Relaxed point defects in CsZn3CdGa3Al2Te3Se9 (P1)

Each is one defect in a periodic cell, named by the atoms that it adds and removes. Nearby atoms may have rearranged, and its site needn't be the most stable one. Unless it was free, the lattice is the bulk crystal's, which may come from another functional.

One Zn vacancy (Al6Cd3Cs3Ga9Se27Te9Zn8, charge -1, atomic moments summing to 0.6 μB), relaxed in r2SCAN+rVV10:
65
Lattice="-5.3335 4.8033 7.7774 -6.2726 3.6763 -7.8672 -8.8351 -12.2209 7.871" pbc="T T T"
Cs -6.34 3.723 -7.499
Al -7.138 0.455 -4.366
Zn -8.965 5.56 -2.748
Se -6.382 1.74 -2.553
Se -9.689 3.364 -1.794
Ga -4.629 0.463 -1.653
Te -10.541 -3.146 -1.328
Te -5.67 -1.656 -0.581
Ga -11.504 3.819 -0.296
Ga -8.818 -4.688 -0.237
Cs -8.906 0.113 -0.087
Te -12.393 1.489 0.53
Te -3.509 1.529 0.545
Cd -12.533 -3.076 0.594
Se -7.3 3.107 1.223
Se -13.532 -5.408 1.303
Se -7.91 -3.508 1.801
Se -10.646 4.963 1.768
Ga -14.359 1.941 2.286
Ga -5.424 2.032 2.323
Ga -11.697 -6.51 2.45
Se -11.389 -1.723 2.529
Se -2.498 -1.757 2.577
Se -15.114 -0.255 2.847
Se -6.18 -0.176 2.873
Al -8.936 3.617 2.922
Al -15.249 -4.944 2.962
Al -6.244 -4.918 2.953
Se -12.484 -8.586 3.286
Al -9.748 -3.189 3.393
Se -9.77 1.451 3.439
Se -7.097 -7.059 3.499
Se -15.963 -7.026 3.66
Zn -13.329 -1.409 4.062
Zn -4.403 -1.339 4.086
Se -13.393 3.146 4.122
Se -10.645 -5.244 4.226
Se -4.533 3.293 4.179
Zn -16.851 0.2 4.497
Zn -7.912 0.255 4.529
Se -14.258 -3.618 4.743
Se -5.297 -3.614 4.743
Se -7.996 4.891 4.718
Zn -11.542 1.745 5.085
Zn -8.854 -6.757 5.158
Se -17.92 -1.946 5.234
Se -8.953 -1.908 5.288
Se -9.568 -8.92 6.106
Se -12.33 -0.406 6.054
Te -13.207 -7.035 6.182
Ga -16.143 -3.238 6.213
Ga -7.185 -3.244 6.213
Te -6.947 1.699 6.492
Te -17.269 -5.278 7.329
Te -8.319 -5.31 7.253
Ga -11.469 -8.379 7.498
Cs -11.68 -3.75 7.78
Cd -15.104 -6.828 8.212
Te -15.098 -2.168 8.409
Cd -8.953 1.727 8.399
Se -9.947 -0.651 9.037
Se -10.596 -7.197 9.589
Se -14.052 -5.47 10.24
Al -12.422 -6.901 11.182
Zn -15.925 -5.078 11.85

One Ga vacancy (Al6Cd3Cs3Ga8Se27Te9Zn9, charge -3), relaxed in r2SCAN+rVV10:
65
Lattice="-5.3335 4.8033 7.7774 -6.2726 3.6763 -7.8672 -8.8351 -12.2209 7.871" pbc="T T T"
Al -7.128 0.482 -4.425
Zn -8.89 5.478 -2.752
Se -6.39 1.739 -2.514
Se -9.706 3.312 -1.781
Ga -4.579 0.448 -1.613
Te -10.498 -3.165 -1.279
Te -5.705 -1.63 -0.567
Ga -11.512 3.803 -0.263
Cs -15.051 -8.361 0.139
Cs -8.976 0.033 0.066
Te -12.417 1.493 0.554
Te -3.496 1.539 0.553
Cd -12.536 -3.214 0.653
Se -7.304 3.123 1.239
Se -13.509 -5.469 1.305
Se -7.922 -3.534 1.815
Se -10.619 4.985 1.758
Ga -14.375 1.956 2.318
Ga -5.424 2.038 2.326
Se -11.336 -1.718 2.508
Se -2.496 -1.729 2.563
Se -12.453 -8.83 2.812
Al -15.115 -4.927 2.833
Se -15.113 -0.225 2.893
Se -6.185 -0.165 2.897
Al -8.933 3.623 2.947
Al -6.291 -4.92 2.973
Se -16.018 -7.061 3.472
Al -9.804 -3.293 3.455
Se -9.785 1.473 3.466
Se -7.105 -7.049 3.554
Zn -13.277 -1.448 4.013
Zn -10.771 -9.806 4.089
Se -10.752 -5.259 4.142
Zn -4.426 -1.385 4.099
Se -13.383 3.208 4.134
Se -4.474 3.244 4.172
Zn -14.077 -8.334 4.399
Zn -16.867 0.226 4.559
Zn -7.929 0.251 4.558
Se -14.221 -3.649 4.687
Se -5.307 -3.626 4.769
Se -7.988 4.847 4.768
Zn -9.018 -6.601 5.088
Zn -11.575 1.745 5.099
Se -17.868 -1.962 5.268
Se -8.937 -1.887 5.29
Se -12.324 -0.386 6.012
Se -9.642 -8.856 6.056
Ga -7.227 -3.267 6.233
Ga -16.004 -3.188 6.253
Te -13.213 -6.894 6.447
Te -6.928 1.711 6.511
Te -17.213 -5.317 7.187
Te -8.283 -5.339 7.283
Ga -11.428 -8.342 7.553
Ga -14.17 -0.029 7.564
Cs -11.677 -3.653 7.707
Cd -15.142 -6.707 8.404
Cd -8.965 1.735 8.386
Te -15.17 -2.184 8.461
Se -9.948 -0.621 9.068
Se -10.61 -7.202 9.629
Se -14.061 -5.438 10.407
Al -12.405 -6.881 11.234

One Ga vacancy (Al6Cd3Cs3Ga8Se27Te9Zn9, charge -2, atomic moments summing to 0.6 μB), relaxed in r2SCAN+rVV10:
65
Lattice="-5.3335 4.8033 7.7774 -6.2726 3.6763 -7.8672 -8.8351 -12.2209 7.871" pbc="T T T"
Al -7.145 0.468 -4.425
Zn -8.906 5.477 -2.734
Se -6.378 1.739 -2.524
Se -9.704 3.316 -1.777
Ga -4.574 0.446 -1.605
Te -10.522 -3.166 -1.288
Te -5.698 -1.631 -0.571
Ga -11.515 3.818 -0.274
Cs -15.089 -8.371 0.086
Cs -8.984 0.015 0.074
Cd -12.542 -3.205 0.647
Te -12.413 1.505 0.556
Te -3.493 1.538 0.557
Se -7.3 3.11 1.237
Se -13.512 -5.487 1.299
Se -7.937 -3.54 1.813
Se -10.62 4.995 1.773
Ga -14.378 1.958 2.318
Ga -5.428 2.025 2.336
Se -11.355 -1.733 2.51
Se -2.491 -1.725 2.562
Se -12.407 -8.695 2.85
Al -15.13 -4.933 2.855
Se -15.112 -0.232 2.877
Se -6.184 -0.176 2.901
Al -8.936 3.611 2.935
Al -6.29 -4.915 2.969
Se -16.023 -7.067 3.486
Se -7.097 -7.059 3.531
Al -9.802 -3.29 3.453
Se -9.785 1.469 3.469
Zn -13.289 -1.44 4.021
Zn -4.42 -1.389 4.098
Se -13.394 3.201 4.145
Se -10.745 -5.259 4.199
Se -4.473 3.243 4.177
Zn -14.127 -8.359 4.445
Zn -16.858 0.216 4.546
Zn -7.932 0.241 4.556
Se -14.224 -3.655 4.69
Se -7.996 4.887 4.734
Se -5.304 -3.63 4.77
Zn -8.968 -6.618 5.071
Zn -11.575 1.746 5.1
Se -17.87 -1.967 5.261
Se -8.944 -1.893 5.294
Se -12.325 -0.388 6.013
Se -9.622 -8.849 6.057
Ga -7.215 -3.257 6.231
Ga -16.009 -3.187 6.252
Te -13.196 -6.895 6.439
Te -6.937 1.715 6.501
Te -17.208 -5.311 7.223
Te -8.293 -5.332 7.273
Ga -14.17 -0.009 7.548
Ga -11.423 -8.353 7.558
Cs -11.69 -3.637 7.724
Cd -15.138 -6.739 8.392
Te -15.174 -2.164 8.449
Cd -8.962 1.734 8.392
Se -9.95 -0.619 9.067
Se -10.601 -7.205 9.625
Se -14.052 -5.438 10.376
Al -12.404 -6.89 11.232
Zn -16.053 -5.018 11.854

One Al vacancy (Al5Cd3Cs3Ga9Se27Te9Zn9, charge -3), relaxed in r2SCAN+rVV10:
65
Lattice="-5.3335 4.8033 7.7774 -6.2726 3.6763 -7.8672 -8.8351 -12.2209 7.871" pbc="T T T"
Al -7.156 0.465 -4.441
Zn -8.813 5.472 -2.85
Se -6.392 1.73 -2.556
Se -9.701 3.312 -1.774
Ga -4.591 0.489 -1.586
Te -10.517 -3.156 -1.3
Te -5.694 -1.614 -0.564
Ga -11.512 3.803 -0.304
Ga -8.808 -4.729 -0.223
Cs -15.114 -8.323 0.123
Cs -8.963 0.068 0.05
Te -12.426 1.503 0.557
Te -3.51 1.574 0.552
Cd -12.519 -3.246 0.658
Se -7.304 3.132 1.242
Se -13.57 -5.429 1.394
Se -7.917 -3.527 1.839
Se -10.637 4.973 1.754
Ga -11.724 -6.47 2.29
Ga -14.381 1.919 2.344
Ga -5.413 2.061 2.346
Se -2.524 -1.771 2.524
Se -11.365 -1.73 2.538
Se -12.41 -8.713 2.91
Se -15.068 -0.268 2.915
Se -6.187 -0.157 2.898
Al -8.939 3.62 2.933
Al -6.267 -4.936 2.985
Se -16.077 -7.081 3.351
Al -9.786 -3.235 3.415
Se -9.789 1.471 3.479
Se -7.084 -7.071 3.554
Zn -4.4 -1.347 4.089
Se -13.387 3.194 4.139
Se -10.66 -5.307 4.208
Zn -13.31 -1.536 4.166
Se -4.473 3.285 4.162
Zn -14.337 -8.257 4.382
Zn -16.846 0.151 4.537
Zn -7.934 0.231 4.549
Se -14.141 -3.682 4.734
Se -8.022 4.899 4.736
Se -5.291 -3.616 4.752
Zn -11.573 1.76 5.119
Zn -8.873 -6.736 5.188
Se -17.875 -1.985 5.243
Se -8.951 -1.937 5.302
Se -9.691 -8.852 6.139
Ga -15.981 -3.28 6.079
Se -12.285 -0.362 6.086
Ga -7.187 -3.28 6.234
Te -13.296 -6.92 6.384
Te -6.958 1.698 6.496
Te -17.263 -5.297 7.162
Te -8.262 -5.336 7.302
Ga -11.508 -8.226 7.649
Cs -11.671 -3.787 7.797
Cd -15.186 -6.679 8.374
Te -15.043 -2.21 8.387
Cd -8.993 1.679 8.382
Se -9.965 -0.682 9.07
Se -10.62 -7.095 9.548
Se -14.095 -5.426 10.395
Al -12.351 -6.881 11.123
Zn -15.991 -5.026 11.913

One Al vacancy (Al5Cd3Cs3Ga9Se27Te9Zn9, charge -2, atomic moments summing to 0.6 μB), relaxed in r2SCAN+rVV10:
65
Lattice="-5.3335 4.8033 7.7774 -6.2726 3.6763 -7.8672 -8.8351 -12.2209 7.871" pbc="T T T"
Al -7.142 0.471 -4.43
Zn -8.818 5.473 -2.862
Se -6.375 1.716 -2.526
Se -9.68 3.337 -1.796
Ga -4.561 0.461 -1.585
Te -10.614 -3.189 -1.235
Te -5.693 -1.602 -0.543
Ga -11.495 3.824 -0.305
Ga -8.83 -4.72 -0.217
Cs -8.984 0.031 0.057
Te -3.513 1.601 0.535
Te -12.402 1.521 0.555
Cd -12.624 -3.279 0.753
Se -7.316 3.125 1.23
Se -13.659 -5.521 1.477
Se -7.929 -3.522 1.838
Se -10.63 4.99 1.76
Ga -11.735 -6.506 2.339
Ga -14.367 1.952 2.339
Ga -5.434 2.039 2.323
Se -11.389 -1.742 2.545
Se -2.476 -1.692 2.557
Se -12.394 -8.77 2.894
Se -15.057 -0.235 2.913
Se -6.195 -0.173 2.897
Al -8.948 3.605 2.927
Al -6.26 -4.916 2.981
Se -16.041 -7.233 3.315
Al -9.791 -3.234 3.419
Se -7.081 -7.056 3.532
Se -9.801 1.463 3.488
Zn -4.413 -1.351 4.095
Se -4.443 3.263 4.123
Se -10.672 -5.308 4.216
Zn -13.318 -1.515 4.174
Se -13.401 3.216 4.162
Zn -14.242 -8.362 4.444
Zn -16.842 0.179 4.526
Zn -7.939 0.226 4.554
Se -8.008 4.884 4.724
Se -14.142 -3.664 4.76
Se -5.284 -3.61 4.763
Zn -11.576 1.776 5.132
Zn -8.86 -6.724 5.175
Se -17.879 -1.969 5.219
Se -8.957 -1.939 5.31
Se -9.675 -8.842 6.126
Ga -15.991 -3.236 6.083
Se -12.306 -0.344 6.094
Ga -7.183 -3.271 6.245
Te -13.296 -6.884 6.368
Te -6.941 1.706 6.486
Te -17.242 -5.3 7.119
Te -8.277 -5.332 7.303
Ga -11.5 -8.215 7.612
Cs -8.825 -12.012 7.806
Cs -11.668 -3.737 7.806
Cd -15.19 -6.698 8.368
Te -15.084 -2.198 8.4
Cd -8.958 1.744 8.387
Se -9.936 -0.617 9.074
Se -10.619 -7.111 9.533
Se -14.09 -5.431 10.368
Al -12.35 -6.877 11.104
Zn -15.962 -5.053 11.914

One interstitial Se atom (Al6Cd3Cs3Ga9Se28Te9Zn9, charge -2), loosely relaxed in r2SCAN+rVV10:
67
Lattice="-5.3335 4.8033 7.7774 -6.2726 3.6763 -7.8672 -8.8351 -12.2209 7.871" pbc="T T T"
Al -7.174 0.439 -4.546
Zn -9.009 5.559 -2.799
Se -6.419 1.694 -2.654
Se -9.721 3.356 -1.864
Ga -4.619 0.376 -1.754
Te -10.208 -2.914 -1.171
Te -5.732 -1.657 -0.645
Ga -11.533 3.807 -0.352
Ga -8.721 -4.686 -0.097
Cs -8.902 0.201 0.038
Te -3.581 1.469 0.354
Cd -12.364 -3.202 0.547
Te -12.383 1.494 0.552
Se -7.34 3.123 1.104
Se -13.601 -5.191 1.746
Se -10.638 4.966 1.683
Se -7.84 -3.493 1.945
Ga -5.506 1.923 2.156
Ga -14.349 1.88 2.343
Ga -11.654 -6.385 2.53
Se -2.498 -1.719 2.458
Se -11.377 -1.771 2.615
Se -12.447 -8.664 2.769
Se -6.244 -0.258 2.805
Al -8.972 3.548 2.817
Al -6.185 -4.927 3.028
Se -15.06 -0.273 3.067
Se -16.133 -6.941 3.402
Se -9.785 1.411 3.433
Al -9.733 -3.204 3.494
Se -6.938 -7.06 3.645
Al -15.083 -4.756 3.601
Se -16.714 -3.053 3.938
Se -4.587 3.184 3.946
Zn -4.411 -1.36 4.01
Se -13.355 3.19 4.092
Zn -13.249 -1.539 4.249
Zn -14.366 -8.395 4.278
Se -10.618 -5.241 4.405
Zn -7.911 0.218 4.524
Se -8.033 4.847 4.581
Se -5.198 -3.607 4.786
Zn -16.716 0.303 4.832
Zn -11.578 1.691 5.067
Zn -8.799 -6.765 5.174
Se -13.906 -3.598 5.41
Se -8.895 -1.928 5.376
Se -9.704 -8.974 5.776
Te -13.414 -6.955 6.158
Ga -7.12 -3.307 6.242
Se -12.229 -0.388 6.173
Se -17.892 -1.141 6.34
Ga -16.257 -2.921 6.362
Te -6.929 1.738 6.433
Ga -11.644 -8.492 7.067
Te -17.335 -5.218 7.164
Te -8.196 -5.379 7.318
Cs -8.841 -11.828 7.885
Cs -11.526 -3.822 8.057
Cd -15.238 -6.694 8.205
Cd -8.981 1.714 8.304
Te -14.966 -2.117 8.68
Se -10.764 -7.348 8.871
Se -9.902 -0.647 9.084
Se -13.992 -5.531 10.193
Al -12.391 -7.245 10.593
Zn -15.998 -5.165 11.594

One interstitial Se atom (Al6Cd3Cs3Ga9Se28Te9Zn9, charge -1, atomic moments summing to 0.7 μB), relaxed in r2SCAN+rVV10:
67
Lattice="-5.3335 4.8033 7.7774 -6.2726 3.6763 -7.8672 -8.8351 -12.2209 7.871" pbc="T T T"
Al -7.164 0.466 -4.521
Zn -8.987 5.558 -2.845
Se -6.388 1.754 -2.649
Se -9.716 3.383 -1.869
Ga -4.625 0.38 -1.761
Te -10.283 -2.959 -1.107
Te -5.745 -1.648 -0.636
Ga -11.533 3.823 -0.355
Ga -8.707 -4.673 -0.063
Cs -8.929 0.187 -0.011
Te -3.562 1.4 0.384
Te -12.373 1.512 0.572
Cd -12.407 -3.022 0.668
Se -7.356 3.071 1.112
Se -13.57 -5.194 1.566
Se -10.64 4.981 1.684
Se -7.83 -3.496 1.971
Ga -5.521 1.873 2.158
Ga -14.335 1.943 2.349
Ga -11.671 -6.385 2.483
Se -2.506 -1.713 2.483
Se -11.345 -1.695 2.671
Se -12.463 -8.646 2.756
Se -6.261 -0.293 2.82
Al -8.983 3.555 2.823
Al -6.177 -4.935 3.065
Se -15.062 -0.215 3.053
Al -15.309 -4.628 3.26
Se -16.093 -6.917 3.374
Se -9.793 1.42 3.44
Al -9.725 -3.189 3.511
Se -6.942 -7.081 3.676
Se -16.937 -2.875 3.951
Zn -4.418 -1.371 4.033
Se -4.615 3.15 3.951
Se -13.357 3.216 4.129
Zn -13.276 -1.462 4.235
Zn -14.303 -8.302 4.337
Se -10.638 -5.243 4.361
Zn -7.924 0.223 4.532
Se -8.031 4.86 4.58
Se -5.212 -3.615 4.831
Zn -16.69 0.35 4.83
Se -13.966 -3.649 5.146
Zn -11.575 1.696 5.078
Zn -8.819 -6.753 5.18
Se -8.916 -1.915 5.398
Se -9.637 -9.007 5.774
Se -17.717 -1.409 6.198
Se -12.254 -0.394 6.184
Te -13.267 -6.954 6.265
Ga -7.137 -3.271 6.271
Te -6.95 1.737 6.442
Ga -15.976 -3.094 6.488
Ga -11.547 -8.604 7.138
Te -17.294 -5.254 7.148
Te -8.245 -5.345 7.313
Cs -8.835 -11.935 7.885
Cs -11.545 -3.804 8.007
Cd -15.251 -6.804 8.171
Cd -8.993 1.732 8.323
Te -14.882 -2.127 8.732
Se -10.684 -7.453 9.017
Se -9.916 -0.632 9.099
Se -14.055 -5.533 10.136
Al -12.515 -7.253 10.597
Zn -16.026 -5.154 11.593

One interstitial Te atom (Al6Cd3Cs3Ga9Se27Te10Zn9, charge -2), loosely relaxed in r2SCAN+rVV10:
67
Lattice="-5.3335 4.8033 7.7774 -6.2726 3.6763 -7.8672 -8.8351 -12.2209 7.871" pbc="T T T"
Cs -6.288 3.62 -7.557
Se -5.123 0.655 -3.858
Zn -8.917 5.468 -2.694
Se -9.869 3.276 -2.069
Te -6.542 2.596 -1.52
Ga -4.683 0.77 -1.419
Te -10.532 -3.062 -1.333
Ga -11.801 3.769 -0.788
Te -5.831 -1.47 -0.589
Ga -8.861 -4.662 -0.249
Cs -9.021 0.303 0.099
Te -12.537 1.509 0.38
Cd -12.581 -3.065 0.534
Te -3.443 1.642 0.908
Se -10.906 4.922 0.994
Se -13.513 -5.419 1.299
Se -7.975 -3.503 1.792
Se -7.424 3.341 1.788
Ga -14.437 1.953 2.197
Ga -11.679 -6.568 2.413
Se -2.479 -1.761 2.463
Se -11.444 -1.704 2.476
Ga -5.473 2.146 2.534
Se -15.171 -0.234 2.829
Se -6.284 -0.124 2.783
Al -12.468 5.01 2.767
Al -6.309 -4.917 2.935
Al -15.136 -4.856 3.006
Se -12.393 -8.722 3.129
Al -9.846 -3.225 3.335
Se -9.971 1.591 3.416
Se -7.125 -7.052 3.549
Se -15.902 -6.979 3.613
Al -8.849 3.734 3.672
Zn -4.505 -1.421 3.835
Zn -13.345 -1.337 4.039
Se -13.507 3.215 3.984
Se -10.71 -5.273 4.184
Zn -8.201 0.149 4.296
Se -4.46 3.316 4.404
Zn -16.852 0.226 4.539
Se -5.373 -3.624 4.703
Zn -14.031 -8.05 4.839
Se -14.146 -3.581 4.791
Zn -11.664 1.892 5.098
Zn -8.931 -6.753 5.166
Se -9.095 -1.976 5.231
Se -17.846 -1.913 5.386
Se -7.663 4.97 5.427
Se -12.375 -0.309 6.03
Ga -7.292 -3.28 6.141
Ga -16.07 -3.293 6.247
Te -7.29 1.624 6.168
Se -9.578 -8.835 6.262
Te -12.893 -6.552 6.694
Te -8.4 -5.317 7.243
Te -17.152 -5.363 7.319
Ga -11.407 -8.332 7.764
Cs -11.561 -3.467 7.962
Cd -9.065 1.881 8.261
Cd -15.059 -6.88 8.413
Te -15.043 -2.171 8.417
Se -10 -0.53 9.01
Se -10.532 -7.115 9.798
Se -14.058 -5.441 10.476
Al -12.413 -6.864 11.37
Zn -15.925 -5.178 12.108

One interstitial Te atom (Al6Cd3Cs3Ga9Se27Te10Zn9, charge -1, atomic moments summing to 0.6 μB), loosely relaxed in r2SCAN+rVV10:
67
Lattice="-5.3335 4.8033 7.7774 -6.2726 3.6763 -7.8672 -8.8351 -12.2209 7.871" pbc="T T T"
Cs -6.302 3.619 -7.621
Se -5.378 0.851 -3.834
Zn -8.935 5.481 -2.692
Se -9.793 3.24 -2.095
Te -6.386 2.349 -1.57
Te -10.552 -3.065 -1.331
Ga -4.433 0.61 -1.266
Ga -11.697 3.655 -0.733
Te -5.786 -1.522 -0.601
Ga -8.864 -4.646 -0.249
Cs -9.025 0.206 0.118
Te -12.518 1.43 0.398
Cd -12.593 -3.051 0.547
Te -3.362 1.626 0.979
Se -10.788 4.777 1.119
Se -13.528 -5.409 1.322
Se -7.397 3.368 1.605
Se -7.976 -3.487 1.793
Ga -14.457 1.908 2.185
Ga -11.677 -6.511 2.44
Se -2.529 -1.779 2.382
Se -11.454 -1.7 2.496
Ga -5.493 2.162 2.499
Al -12.575 4.98 2.723
Se -15.195 -0.263 2.834
Se -6.305 -0.091 2.762
Al -6.318 -4.914 2.932
Se -12.396 -8.673 3.141
Al -15.123 -4.876 3.057
Al -9.11 3.912 3.313
Al -9.838 -3.196 3.357
Se -9.939 1.639 3.376
Se -7.133 -7.047 3.545
Se -15.893 -7.017 3.657
Zn -4.528 -1.407 3.807
Se -13.534 3.183 3.969
Zn -13.363 -1.344 4.051
Se -10.707 -5.242 4.227
Zn -8.157 0.255 4.333
Zn -10.621 -9.915 4.351
Se -4.477 3.325 4.37
Zn -16.868 0.232 4.54
Se -5.368 -3.606 4.684
Se -14.15 -3.589 4.838
Zn -14.017 -8.024 4.879
Zn -11.649 1.898 5.044
Zn -8.926 -6.76 5.17
Se -9.058 -1.912 5.227
Se -7.748 4.907 5.178
Se -17.86 -1.898 5.42
Se -12.381 -0.28 6.016
Ga -7.295 -3.278 6.121
Se -9.59 -8.846 6.291
Ga -16.08 -3.263 6.276
Te -7.137 1.616 6.254
Te -12.949 -6.602 6.779
Te -8.409 -5.312 7.233
Te -17.182 -5.343 7.318
Ga -11.382 -8.331 7.816
Cs -11.582 -3.458 7.877
Cd -9.073 1.751 8.205
Te -15.053 -2.151 8.443
Cd -15.074 -6.674 8.56
Se -10.024 -0.587 9.001
Se -10.514 -7.127 9.837
Se -14.022 -5.348 10.565
Al -12.397 -6.842 11.396

One interstitial Cs atom (Al6Cd3Cs4Ga9Se27Te9Zn9, charge +1), relaxed in r2SCAN+rVV10:
67
Lattice="-5.3335 4.8033 7.7774 -6.2726 3.6763 -7.8672 -8.8351 -12.2209 7.871" pbc="T T T"
Al -7.017 0.442 -4.573
Zn -8.944 5.617 -2.82
Se -6.201 1.759 -2.702
Se -9.708 3.497 -1.86
Cs -8.959 0.351 -1.558
Ga -4.543 0.434 -1.59
Te -10.502 -3.104 -1.341
Te -5.819 -1.533 -0.452
Ga -11.48 3.782 -0.276
Ga -8.884 -4.747 -0.241
Cd -12.552 -3.12 0.515
Te -12.283 1.38 0.46
Te -3.523 1.52 0.6
Se -13.524 -5.456 1.249
Se -7.386 2.975 1.22
Cs -8.956 -0.565 1.511
Se -10.506 4.948 1.7
Se -8.025 -3.749 1.874
Ga -14.319 1.841 2.154
Ga -5.445 2.077 2.346
Ga -11.685 -6.555 2.371
Se -2.456 -1.765 2.569
Se -11.597 -2.046 2.701
Se -15.115 -0.295 2.849
Se -12.411 -8.762 2.893
Al -6.262 -5.074 2.894
Al -15.179 -4.922 2.923
Al -8.912 3.583 2.985
Se -6.131 -0.095 3.057
Se -16.033 -7.066 3.448
Se -7.104 -7.174 3.511
Al -9.854 -3.418 3.525
Se -9.781 1.553 3.8
Se -13.255 3.104 3.888
Zn -4.357 -1.308 4.06
Zn -13.452 -1.466 4.186
Se -4.529 3.328 4.176
Se -10.749 -5.462 4.31
Zn -14.135 -8.229 4.499
Zn -16.831 0.188 4.514
Se -5.437 -3.588 4.558
Zn -7.881 0.275 4.736
Se -14.273 -3.72 4.799
Se -7.948 4.859 4.768
Zn -8.851 -6.829 5.164
Se -8.997 -1.958 5.281
Se -17.908 -1.938 5.276
Zn -11.676 1.764 5.281
Se -9.633 -8.94 6.144
Se -12.366 -0.426 6.099
Ga -16.175 -3.301 6.216
Ga -7.208 -3.293 6.167
Te -13.24 -6.902 6.544
Te -6.944 1.709 6.638
Te -17.298 -5.348 7.249
Te -8.337 -5.338 7.232
Ga -11.459 -8.393 7.602
Cs -8.896 -12.11 7.915
Cs -11.642 -3.716 7.851
Cd -15.26 -6.842 8.426
Te -15.1 -2.227 8.379
Cd -9.06 1.749 8.433
Se -9.924 -0.693 8.981
Se -10.574 -7.198 9.636
Se -14.094 -5.444 10.324
Al -12.422 -6.852 11.214
Zn -15.966 -5.094 11.912

One interstitial Cd atom (Al6Cd4Cs3Ga9Se27Te9Zn9, charge +2), loosely relaxed in r2SCAN+rVV10:
67
Lattice="-5.3335 4.8033 7.7774 -6.2726 3.6763 -7.8672 -8.8351 -12.2209 7.871" pbc="T T T"
Al -7.157 0.543 -4.448
Zn -8.967 5.47 -2.734
Se -6.387 1.821 -2.53
Se -9.69 3.343 -1.763
Ga -4.644 0.488 -1.567
Te -10.503 -3.077 -1.326
Te -5.741 -1.591 -0.552
Ga -8.667 -4.488 -0.277
Ga -11.522 3.874 -0.299
Cs -8.977 0.125 0.008
Cs -0.12 0.078 0.085
Cd -12.494 -3.042 0.599
Te -12.398 1.557 0.56
Te -3.53 1.552 0.596
Se -13.572 -5.378 1.23
Se -7.334 3.081 1.248
Se -7.88 -3.458 1.834
Se -10.634 5.047 1.752
Ga -14.341 2.036 2.312
Ga -11.792 -6.439 2.426
Ga -5.467 2.023 2.363
Se -11.37 -1.692 2.525
Se -2.504 -1.661 2.542
Se -15.086 -0.194 2.832
Se -12.427 -8.683 2.907
Al -15.201 -4.891 2.928
Se -6.2 -0.18 2.894
Al -8.993 3.638 2.912
Al -6.171 -4.775 2.963
Al -9.743 -3.15 3.394
Se -9.816 1.484 3.426
Se -16.031 -7.025 3.495
Se -6.954 -6.891 3.86
Zn -13.299 -1.33 4.033
Zn -4.397 -1.308 4.092
Se -13.404 3.274 4.145
Se -10.648 -5.253 4.172
Se -4.508 3.241 4.22
Zn -10.84 -9.908 4.281
Zn -7.949 0.303 4.51
Zn -14.198 -8.266 4.566
Zn -16.663 0.101 4.597
Se -14.187 -3.609 4.702
Se -5.258 -3.568 4.801
Se -8.072 4.862 4.781
Zn -11.539 1.88 5.059
Zn -8.963 -6.667 5.342
Se -17.895 -1.944 5.269
Se -8.941 -1.885 5.277
Se -12.272 -0.307 6.003
Se -9.653 -8.874 6.126
Ga -16.114 -3.351 6.094
Ga -7.168 -3.185 6.241
Te -13.127 -6.784 6.472
Te -6.984 1.714 6.475
Te -17.269 -5.297 7.254
Te -8.294 -5.239 7.349
Cs -11.505 -3.482 7.411
Ga -11.489 -8.371 7.628
Cd -15.24 -6.901 8.18
Te -15.236 -1.94 8.234
Cd -8.975 1.798 8.381
Se -9.952 -0.597 9.049
Se -10.574 -7.147 9.636
Cd -13.825 -3.349 10.067
Se -14.27 -5.798 10.452
Al -12.343 -6.975 11.274

One interstitial Cd atom (Al6Cd4Cs3Ga9Se27Te9Zn9, charge +1, atomic moments summing to 0.6 μB), loosely relaxed in r2SCAN+rVV10:
67
Lattice="-5.3335 4.8033 7.7774 -6.2726 3.6763 -7.8672 -8.8351 -12.2209 7.871" pbc="T T T"
Al -7.155 0.53 -4.446
Zn -8.972 5.5 -2.756
Se -6.419 1.779 -2.504
Se -9.683 3.366 -1.767
Ga -4.647 0.465 -1.57
Te -10.508 -3.041 -1.344
Te -5.744 -1.614 -0.553
Ga -8.68 -4.496 -0.332
Ga -11.513 3.874 -0.294
Cs -8.974 0.12 0.015
Cd -12.482 -3.123 0.605
Te -3.539 1.549 0.581
Te -12.384 1.564 0.566
Se -7.344 3.1 1.224
Se -13.419 -5.491 1.294
Se -7.912 -3.482 1.833
Se -10.628 5.044 1.755
Ga -14.341 2.031 2.309
Ga -5.476 2.044 2.342
Ga -11.583 -6.589 2.54
Se -11.345 -1.678 2.48
Se -2.496 -1.666 2.545
Se -15.073 -0.191 2.849
Se -12.531 -8.79 2.919
Al -15.129 -4.945 2.878
Se -6.195 -0.164 2.887
Al -8.984 3.63 2.909
Al -6.181 -4.766 2.963
Al -9.752 -3.132 3.425
Se -9.776 1.467 3.426
Se -16.038 -7.044 3.483
Se -6.945 -6.866 3.823
Zn -13.257 -1.346 4.004
Zn -4.394 -1.285 4.093
Se -13.383 3.255 4.141
Zn -10.837 -9.937 4.234
Se -4.508 3.263 4.185
Se -10.709 -5.13 4.324
Zn -7.921 0.278 4.543
Zn -14.235 -8.304 4.582
Se -14.157 -3.63 4.634
Zn -16.69 0.145 4.579
Se -5.259 -3.534 4.787
Se -8.068 4.839 4.785
Zn -11.512 1.85 5.046
Se -17.914 -1.926 5.195
Zn -8.958 -6.602 5.334
Se -8.941 -1.879 5.32
Ga -16.093 -3.294 5.996
Se -12.244 -0.318 5.982
Se -9.654 -8.86 6.092
Ga -7.161 -3.192 6.253
Te -13.15 -6.811 6.461
Te -6.956 1.731 6.481
Te -17.267 -5.237 7.195
Te -8.273 -5.239 7.384
Ga -11.478 -8.377 7.6
Cs -11.581 -3.534 7.674
Cs -8.93 -12.112 7.934
Te -15.184 -1.947 8.078
Cd -15.266 -6.845 8.177
Cd -8.96 1.801 8.375
Se -9.938 -0.577 9.053
Se -10.539 -7.197 9.606
Se -14.236 -5.754 10.38
Cd -14.344 -3.16 10.446
Al -12.347 -6.954 11.208
